Relaxed structures from a DFT study of Cl at the asymmetric 52.2° grain boundary (3 -4 0)/(2 -11 10) (Σ75) in bcc Mo

They can include metastable forms and reference structures, such as a clean host or a free molecule. Learned potentials proposed many of the starting structures, and made any amorphous part.

A form of the boundary (Cl16Mo292), relaxed in r2SCAN:
308
Lattice="9.4523 0 0.0008 -3.1508 15.7539 0.0077 2.6685 -2.9036 33.622" pbc="T T T"
Mo 1.574 7.879 0.004
Mo 0.001 5.68 0.277
Mo 3.155 5.678 0.284
Mo 6.305 5.682 0.278
Mo 1.578 3.483 0.58
Mo 4.728 3.482 0.581
Mo 7.878 3.476 0.581
Mo 0 1.248 0.921
Mo 3.151 1.246 0.924
Mo 6.301 1.246 0.92
Mo -1.581 14.781 1.288
Mo 1.575 14.782 1.283
Mo 4.723 14.786 1.271
Mo -0.007 12.595 1.631
Mo 3.148 12.596 1.629
Mo 6.297 12.596 1.632
Mo -1.58 10.407 1.942
Mo 1.569 10.408 1.944
Mo 4.722 10.399 1.93
Mo -0.005 8.214 2.22
Mo 3.147 8.213 2.218
Mo 6.299 8.211 2.219
Mo 1.576 6.01 2.488
Mo 4.727 6.01 2.482
Mo 7.877 6.007 2.486
Mo 0.002 3.781 2.765
Mo 3.154 3.777 2.769
Mo 6.301 3.78 2.755
Mo 1.578 1.581 3.079
Mo 4.72 1.577 3.071
Mo 7.878 1.561 3.084
Mo -0.007 15.087 3.51
Mo 3.153 15.09 3.494
Mo 6.29 15.098 3.499
Mo 4.717 12.869 3.849
Mo -1.597 12.878 3.9
Mo 1.576 12.881 3.892
Mo -0.01 10.712 4.199
Mo 3.143 10.712 4.181
Mo 6.289 10.707 4.19
Mo 1.574 8.546 4.441
Mo 4.724 8.548 4.443
Mo 7.869 8.539 4.443
Mo 0.006 6.33 4.68
Mo 3.154 6.328 4.674
Mo 6.302 6.318 4.671
Mo 1.587 4.091 4.933
Mo 4.731 4.084 4.924
Mo 7.891 4.074 4.923
Mo 6.308 1.851 5.24
Mo 0 1.852 5.281
Mo 3.146 1.867 5.309
Mo 7.857 -0.339 5.597
Mo 1.574 -0.204 5.569
Mo 4.705 -0.219 5.555
Mo 3.12 13.174 6.048
Mo 6.282 13.178 6.03
Mo -0.033 13.098 6.149
Mo -1.589 10.954 6.531
Mo 1.547 10.972 6.512
Mo 4.703 11.054 6.475
Mo -0.008 8.812 6.694
Mo 3.16 8.801 6.662
Mo 6.297 8.798 6.681
Mo 1.594 6.639 6.85
Mo 7.879 6.605 6.848
Mo 4.737 6.635 6.854
Mo 6.326 4.335 7.017
Mo 0.038 4.359 7.02
Mo 3.18 4.362 7.036
Mo 4.95 2.199 7.436
Mo 7.9 2.018 7.5
Mo 1.331 2.259 7.514
Cl -1.643 14.327 7.616
Cl 1.547 14.322 7.606
Mo 3.076 11.083 8.748
Mo 6.325 11.161 8.814
Cl 6.322 0.662 8.973
Mo 7.945 4.426 9.026
Mo 4.763 4.482 9.035
Mo 0.029 6.734 9.009
Mo 6.307 6.669 9.009
Mo 7.872 8.884 8.985
Mo 1.606 9.039 8.978
Mo 4.782 9.123 9.01
Cl 9.398 0.79 9.072
Mo 1.697 4.654 9.112
Mo 3.23 6.864 9.069
Mo -0.17 10.903 9.086
Cl 3.189 1.256 9.209
Cl 5.603 13.336 9.6
Cl 2.427 13.145 10.098
Cl -0.656 14.102 10.478
Mo 7.736 1.855 10.689
Mo 5.095 2.32 10.707
Mo 2.453 3.052 10.913
Mo 9.296 3.88 11.116
Mo 6.505 4.575 11.16
Mo 3.902 5.313 11.253
Mo 1.325 6.107 11.32
Mo 8.102 6.79 11.276
Mo 5.485 7.579 11.337
Mo 2.858 8.292 11.397
Mo 0.217 9.026 11.396
Mo 7.065 9.824 11.411
Mo 1.813 11.194 11.549
Mo 4.439 10.506 11.573
Mo -0.846 11.93 11.762
Mo 5.962 12.751 11.947
Mo 3.502 13.519 12.273
Mo 0.886 14.275 12.387
Mo 1.321 -0.819 12.499
Mo 8.208 -0.041 12.579
Mo 5.57 0.673 12.692
Mo 2.947 1.398 12.841
Mo 9.779 2.074 12.933
Mo 7.13 2.85 13.068
Mo 4.491 3.56 13.169
Mo 1.868 4.303 13.297
Mo 8.671 5.051 13.376
Mo 6.041 5.809 13.439
Mo 3.42 6.545 13.51
Mo 0.777 7.284 13.568
Mo 7.608 8.028 13.594
Mo 4.985 8.777 13.652
Mo 2.344 9.506 13.736
Mo -0.27 10.238 13.8
Mo 6.57 10.965 13.924
Mo 3.938 11.7 14.036
Mo 1.302 12.431 14.149
Mo -1.317 13.161 14.295
Mo 5.558 13.886 14.495
Mo 6.107 -1.133 14.62
Mo 3.459 -0.418 14.729
Mo 10.277 0.328 14.899
Mo 7.662 1.058 14.998
Mo 5.038 1.78 15.124
Mo 2.404 2.513 15.236
Mo 9.229 3.253 15.353
Mo 6.596 3.991 15.45
Mo 3.969 4.727 15.536
Mo 1.338 5.473 15.612
Mo 8.157 6.215 15.686
Mo 5.533 6.962 15.748
Mo 2.909 7.704 15.817
Mo 0.275 8.438 15.882
Mo 7.104 9.177 15.96
Mo 4.483 9.91 16.06
Mo 1.853 10.638 16.158
Mo -0.773 11.371 16.28
Mo 6.048 12.106 16.387
Mo 3.424 12.841 16.532
Mo 0.803 13.574 16.651
Mo 1.336 -1.443 16.812
Mo 8.17 -0.707 16.973
Mo 5.549 0.027 17.091
Mo 2.925 0.761 17.236
Mo 9.746 1.496 17.343
Mo 7.12 2.229 17.466
Mo 4.49 2.957 17.563
Mo 1.869 3.691 17.663
Mo 8.698 4.43 17.741
Mo 6.064 5.163 17.807
Mo 3.44 5.905 17.875
Mo 0.816 6.652 17.937
Mo 7.635 7.394 18.011
Mo 5.004 8.141 18.087
Mo 2.377 8.876 18.173
Mo -0.256 9.615 18.27
Mo 6.569 10.354 18.387
Mo 3.935 11.087 18.499
Mo 1.311 11.809 18.625
Mo -1.304 12.54 18.724
Mo 5.514 13.286 18.894
Mo 2.866 14.001 19.003
Mo 3.415 -1.019 19.129
Mo 10.29 -0.293 19.328
Mo 7.671 0.437 19.474
Mo 5.035 1.168 19.587
Mo 2.403 1.903 19.699
Mo 9.243 2.63 19.823
Mo 6.629 3.362 19.888
Mo 3.988 4.09 19.971
Mo 1.365 4.84 20.029
Mo 8.196 5.583 20.055
Mo 5.553 6.322 20.113
Mo 2.932 7.058 20.184
Mo 0.302 7.816 20.247
Mo 7.105 8.564 20.327
Mo 4.482 9.308 20.455
Mo 1.843 10.018 20.556
Mo -0.806 10.794 20.691
Mo 6.026 11.47 20.782
Mo 3.403 12.194 20.932
Mo 0.765 12.908 21.044
Mo 7.652 13.686 21.124
Mo 8.087 -1.408 21.237
Mo 5.471 -0.652 21.35
Mo 3.01 0.116 21.676
Mo 9.819 0.937 21.862
Mo 7.16 1.674 22.074
Mo 4.534 2.361 22.05
Mo 1.908 3.043 22.212
Mo 8.756 3.841 22.227
Mo 6.114 4.576 22.226
Mo 3.487 5.288 22.286
Mo 0.871 6.077 22.348
Mo 7.648 6.761 22.304
Mo 5.071 7.554 22.37
Mo 2.468 8.293 22.463
Mo -0.323 8.988 22.507
Mo 6.52 9.816 22.71
Mo 3.878 10.547 22.916
Mo 1.237 11.012 22.935
Cl 9.629 -1.234 23.145
Cl 6.546 -0.278 23.525
Cl 3.37 -0.469 24.023
Cl 5.784 11.611 24.415
Mo 9.143 1.965 24.537
Mo 7.276 8.213 24.511
Mo 4.19 3.744 24.613
Mo 7.367 3.828 24.645
Mo 1.1 3.984 24.638
Mo 5.743 6.003 24.554
Mo 8.944 6.134 24.614
Mo 2.666 6.198 24.615
Mo 1.028 8.441 24.597
Mo 4.209 8.385 24.588
Cl -0.425 12.077 24.551
Cl 2.651 12.205 24.65
Mo 2.648 1.706 24.809
Mo 5.897 1.784 24.875
Cl 7.426 -1.455 26.017
Cl 10.616 -1.459 26.007
Mo 7.642 10.609 26.11
Mo 1.072 10.85 26.123
Mo 4.023 10.669 26.187
Mo 2.647 8.533 26.606
Mo 5.793 8.506 26.588
Mo 8.935 8.509 26.603
Mo 4.236 6.232 26.769
Mo 7.379 6.228 26.773
Mo 1.094 6.263 26.776
Mo 2.676 4.07 26.942
Mo 8.981 4.055 26.93
Mo 5.813 4.067 26.961
Mo 4.27 1.813 27.148
Mo 7.426 1.896 27.111
Mo 10.562 1.913 27.092
Mo 9.006 -0.231 27.474
Mo 2.691 -0.311 27.594
Mo 5.853 -0.307 27.575
Mo 1.116 13.207 28.027
Mo 4.268 13.087 28.068
Mo 7.399 13.071 28.055
Mo 5.827 11.001 28.314
Mo 8.973 11.015 28.343
Mo 2.665 11.016 28.383
Mo 1.082 8.794 28.7
Mo 4.242 8.784 28.699
Mo 7.385 8.777 28.69
Mo 5.819 6.54 28.95
Mo 8.967 6.537 28.944
Mo 2.671 6.549 28.952
Mo 1.104 4.329 29.18
Mo 4.249 4.319 29.18
Mo 7.399 4.321 29.182
Mo 2.684 2.16 29.433
Mo 5.83 2.156 29.443
Mo 8.982 2.155 29.424
Mo 7.397 -0.013 29.731
Mo 10.57 -0.011 29.724
Mo 4.256 -0.002 29.774
Mo 2.682 -2.231 30.124
Mo 5.82 -2.223 30.13
Mo 8.98 -2.22 30.114
Mo 1.095 11.306 30.539
Mo 7.395 11.287 30.544
Mo 4.253 11.29 30.552
Mo 2.671 9.087 30.868
Mo 5.819 9.091 30.855
Mo 8.97 9.087 30.858
Mo 1.096 6.86 31.137
Mo 4.246 6.858 31.141
Mo 7.397 6.858 31.135
Mo 2.674 4.657 31.405
Mo 5.826 4.654 31.405
Mo 8.978 4.654 31.403
Mo 4.251 2.469 31.693
Mo 7.404 2.459 31.68
Mo 10.553 2.46 31.681
Mo 2.676 0.271 31.991
Mo 5.825 0.271 31.994
Mo 8.98 0.273 31.993
Mo 7.398 -1.914 32.34
Mo 10.554 -1.914 32.335
Mo 4.25 -1.919 32.353
Mo 2.672 11.621 32.703
Mo 5.822 11.622 32.699
Mo 8.973 11.619 32.702
Mo 1.095 9.391 33.043
Mo 4.245 9.385 33.042
Mo 7.395 9.385 33.043
Mo 2.668 7.185 33.346
Mo 5.818 7.189 33.339
Mo 8.972 7.188 33.347
Mo 1.093 4.973 33.622
Mo 7.399 4.988 33.619

A form of the boundary (Cl16Mo294), relaxed in r2SCAN:
310
Lattice="9.4523 0 0.0014 -3.1508 15.7539 0.0061 3.3922 1.7921 33.7843" pbc="T T T"
Mo -1.575 7.877 0
Mo 1.575 7.877 0.001
Mo 0.001 5.689 0.377
Mo 3.152 5.69 0.378
Mo 6.302 5.69 0.381
Mo 1.577 3.472 0.701
Mo 4.728 3.474 0.7
Mo 7.879 3.473 0.697
Mo 0.001 1.274 0.977
Mo 3.151 1.275 0.98
Mo 6.302 1.276 0.977
Mo -1.577 14.816 1.229
Mo 1.575 14.818 1.226
Mo 4.726 14.817 1.223
Mo -0.004 12.592 1.49
Mo 3.15 12.592 1.49
Mo 6.3 12.593 1.492
Mo -1.583 10.393 1.801
Mo 1.572 10.394 1.805
Mo 4.72 10.402 1.797
Mo -0.004 8.158 2.239
Mo 3.143 8.166 2.233
Mo 6.298 8.164 2.236
Mo 1.576 5.94 2.623
Mo 4.721 5.944 2.616
Mo 7.874 5.942 2.617
Mo 0.001 3.784 2.942
Mo 3.153 3.78 2.946
Mo 6.302 3.788 2.944
Mo 1.584 1.61 3.2
Mo 4.731 1.604 3.194
Mo 7.886 1.607 3.192
Mo -0.001 15.141 3.421
Mo 3.156 15.144 3.419
Mo 6.305 15.141 3.423
Mo -1.588 12.907 3.661
Mo 1.573 12.915 3.659
Mo 4.722 12.921 3.666
Mo -0.024 10.682 3.986
Mo 3.138 10.685 4.008
Mo 6.277 10.69 4.012
Mo 1.564 8.568 4.296
Mo 4.718 8.595 4.273
Mo 7.871 8.573 4.298
Mo 3.166 6.182 4.809
Mo -0.038 6.166 4.851
Mo 6.292 6.163 4.887
Mo 1.594 4.03 5.282
Mo 4.736 4.042 5.277
Mo 7.891 4.036 5.276
Mo 3.166 1.875 5.438
Mo 6.317 1.872 5.418
Mo 9.471 1.852 5.423
Mo -1.556 15.444 5.615
Mo 1.596 15.441 5.601
Mo 4.744 15.45 5.604
Mo 0.002 13.174 5.762
Mo 3.164 13.18 5.777
Mo 6.306 13.187 5.796
Mo 1.5 11.026 6.14
Mo 7.788 11.016 6.148
Mo 4.691 11.083 6.163
Cl 1.558 7.283 6.399
Cl 7.853 7.335 6.401
Cl 4.692 7.421 6.363
Mo 0.033 4.09 7.596
Mo 6.319 4.127 7.584
Cl -0.109 9.613 7.601
Mo 4.778 2.042 7.735
Mo 7.943 2.108 7.723
Cl 3.045 9.863 7.671
Mo 1.62 2.099 7.799
Mo -1.501 13.334 7.805
Mo 1.624 13.331 7.802
Mo 0.054 15.556 7.769
Mo 3.186 15.593 7.759
Mo 6.353 15.595 7.824
Mo 3.22 4.02 7.877
Cl 6.242 9.875 7.916
Mo 4.758 13.454 7.881
Cl 6.081 6.362 8.791
Cl 2.913 7.397 9.256
Mo 1.275 10.55 9.384
Mo 8.079 10.978 9.409
Mo 5.436 11.662 9.583
Mo 2.852 12.464 9.868
Mo 0.085 13.215 9.875
Mo 6.862 13.866 10.024
Mo 1.687 15.438 10.028
Mo 9.004 1.088 10.149
Mo 6.371 1.875 10.139
Mo 4.318 14.689 10.083
Mo -1.007 16.125 10.132
Mo 3.715 2.559 10.211
Mo 1.116 3.369 10.253
Mo 8.005 4.02 10.305
Mo 5.277 4.713 10.469
Mo 2.667 5.45 10.676
Mo 0.037 6.205 10.882
Mo 7.036 6.978 10.994
Mo 4.405 7.763 11.21
Mo 1.714 8.487 11.183
Mo 8.58 9.201 11.311
Mo 5.941 9.927 11.498
Mo 3.331 10.643 11.624
Mo 0.672 11.397 11.765
Mo 7.494 12.114 11.875
Mo 4.872 12.858 12.03
Mo 2.221 13.616 12.114
Mo -0.413 14.361 12.192
Mo 6.41 15.096 12.29
Mo 3.779 15.844 12.333
Mo 4.305 0.815 12.371
Mo 1.665 1.554 12.437
Mo 8.492 2.304 12.473
Mo 5.863 3.026 12.557
Mo 3.237 3.729 12.667
Mo 0.609 4.49 12.766
Mo 7.436 5.211 12.864
Mo 4.827 5.937 12.982
Mo 2.221 6.66 13.142
Mo 9.081 7.409 13.264
Mo 6.471 8.129 13.405
Mo 3.814 8.847 13.508
Mo 1.187 9.608 13.664
Mo 8.03 10.334 13.791
Mo 5.4 11.06 13.921
Mo 2.77 11.804 14.042
Mo 0.134 12.558 14.163
Mo 6.961 13.285 14.269
Mo 4.328 14.028 14.366
Mo 1.699 14.775 14.45
Mo -0.926 15.512 14.527
Mo 5.896 16.25 14.607
Mo 6.419 1.235 14.663
Mo 3.787 1.967 14.737
Mo 1.153 2.698 14.828
Mo 7.986 3.429 14.911
Mo 5.359 4.158 15.008
Mo 2.732 4.9 15.104
Mo 9.556 5.631 15.226
Mo 6.942 6.362 15.339
Mo 4.322 7.099 15.459
Mo 1.703 7.833 15.601
Mo 8.534 8.567 15.731
Mo 5.905 9.297 15.854
Mo 3.285 10.042 15.994
Mo 0.658 10.779 16.111
Mo 7.481 11.51 16.239
Mo 4.858 12.246 16.356
Mo 2.234 12.983 16.457
Mo -0.394 13.714 16.555
Mo 6.431 14.457 16.649
Mo 3.806 15.184 16.74
Mo 1.183 15.919 16.807
Mo 1.699 0.903 16.892
Mo 8.516 1.641 16.976
Mo 5.893 2.376 17.043
Mo 3.267 3.103 17.134
Mo 10.093 3.846 17.228
Mo 7.464 4.577 17.326
Mo 4.841 5.314 17.427
Mo 2.218 6.05 17.544
Mo 9.04 6.781 17.672
Mo 6.414 7.518 17.789
Mo 3.794 8.263 17.929
Mo 1.165 8.993 18.052
Mo 7.996 9.727 18.182
Mo 5.376 10.461 18.324
Mo 2.757 11.198 18.444
Mo 0.143 11.929 18.557
Mo 6.966 12.66 18.679
Mo 4.339 13.402 18.776
Mo 1.712 14.131 18.872
Mo 8.545 14.862 18.955
Mo 5.912 15.594 19.046
Mo 3.28 16.325 19.12
Mo 3.803 1.31 19.176
Mo 10.625 2.048 19.256
Mo 7.999 2.785 19.333
Mo 5.37 3.532 19.417
Mo 2.737 4.275 19.514
Mo 9.565 5.002 19.62
Mo 6.929 5.756 19.741
Mo 4.298 6.5 19.862
Mo 1.669 7.226 19.992
Mo 8.512 7.952 20.119
Mo 5.884 8.713 20.275
Mo 3.228 9.431 20.378
Mo 0.617 10.151 20.519
Mo 7.477 10.9 20.641
Mo 4.872 11.623 20.801
Mo 2.263 12.35 20.919
Mo 9.09 13.07 21.018
Mo 6.461 13.831 21.116
Mo 3.836 14.534 21.226
Mo 1.206 15.256 21.31
Mo 8.034 16.006 21.346
Mo 5.919 1.716 21.45
Mo 5.393 16.745 21.412
Mo 3.289 2.464 21.493
Mo 10.112 3.199 21.591
Mo 7.477 3.944 21.669
Mo 4.826 4.702 21.753
Mo 2.205 5.446 21.908
Mo 9.026 6.163 22.018
Mo 6.368 6.917 22.159
Mo 3.757 7.633 22.285
Mo 1.119 8.359 22.472
Mo 7.984 9.073 22.6
Mo 5.293 9.798 22.573
Mo 2.662 10.582 22.789
Mo 9.662 11.355 22.901
Mo 7.031 12.11 23.108
Mo 4.421 12.847 23.314
Mo 1.694 13.54 23.478
Mo 8.583 14.191 23.53
Mo 5.983 15.001 23.572
Mo 3.328 15.685 23.644
Mo 0.695 16.472 23.634
Mo 10.706 1.435 23.651
Mo 5.381 2.871 23.7
Mo 8.012 2.122 23.755
Mo 2.837 3.694 23.759
Mo 9.614 4.346 23.908
Mo 6.847 5.096 23.915
Mo 4.263 5.898 24.201
Mo 1.619 6.582 24.374
Mo 8.424 7.01 24.399
Cl 6.786 10.163 24.527
Cl 3.617 11.198 24.992
Mo 4.941 4.106 25.902
Cl 3.457 7.685 25.867
Mo 6.478 13.541 25.906
Mo 3.345 1.965 25.959
Mo 6.512 1.968 26.024
Mo 9.644 2.004 26.014
Mo 8.074 4.229 25.981
Mo 11.2 4.227 25.978
Mo 4.92 15.518 26.048
Mo 8.078 15.461 25.984
Cl 6.653 7.697 26.112
Mo 1.756 15.453 26.06
Cl 9.807 7.947 26.182
Mo 3.38 13.433 26.199
Mo 0.213 13.471 26.186
Cl 5.006 10.139 27.42
Cl 1.845 10.225 27.382
Cl 8.14 10.277 27.384
Mo 1.911 6.544 27.635
Mo 5.007 6.477 27.62
Mo 8.199 6.534 27.643
Mo 3.393 4.373 27.987
Mo 6.535 4.381 28.006
Mo 9.697 4.386 28.021
Mo 4.954 2.11 28.179
Mo 8.103 2.119 28.182
Mo 11.254 2.116 28.168
Mo 6.532 15.685 28.345
Mo 0.228 15.708 28.36
Mo 3.381 15.688 28.365
Mo 1.807 13.524 28.508
Mo 4.962 13.518 28.506
Mo 8.105 13.531 28.502
Mo 3.406 11.397 28.896
Mo 9.736 11.394 28.933
Mo 6.533 11.378 28.974
Mo 1.827 8.987 29.485
Mo 4.981 8.965 29.51
Mo 8.134 8.992 29.487
Mo 3.422 6.87 29.771
Mo 6.56 6.875 29.775
Mo 9.723 6.878 29.797
Mo 4.976 4.639 30.117
Mo 8.125 4.645 30.124
Mo 11.286 4.653 30.122
Mo 3.394 2.419 30.36
Mo 6.543 2.416 30.364
Mo 9.699 2.419 30.362
Mo 1.813 15.953 30.591
Mo 4.967 15.956 30.589
Mo 8.114 15.95 30.583
Mo 3.396 13.772 30.839
Mo 6.546 13.78 30.837
Mo 9.697 13.776 30.841
Mo 1.825 11.618 31.166
Mo 4.977 11.616 31.167
Mo 8.123 11.62 31.16
Mo 3.401 9.396 31.547
Mo 6.556 9.394 31.55
Mo 9.702 9.402 31.544
Mo 4.979 7.159 31.986
Mo 8.127 7.166 31.978
Mo 11.282 7.167 31.982
Mo 3.398 4.967 32.291
Mo 6.549 4.968 32.293
Mo 9.703 4.968 32.293
Mo 4.972 2.743 32.56
Mo 8.123 2.742 32.558
Mo 11.276 2.744 32.554
Mo 3.397 16.285 32.806
Mo 6.547 16.285 32.803
Mo 9.698 16.286 32.806
Mo 1.819 14.087 33.086
Mo 4.971 14.086 33.083
Mo 8.121 14.088 33.082
Mo 3.397 11.87 33.402
Mo 6.547 11.87 33.405
Mo 9.697 11.871 33.406
Mo 8.124 9.683 33.782
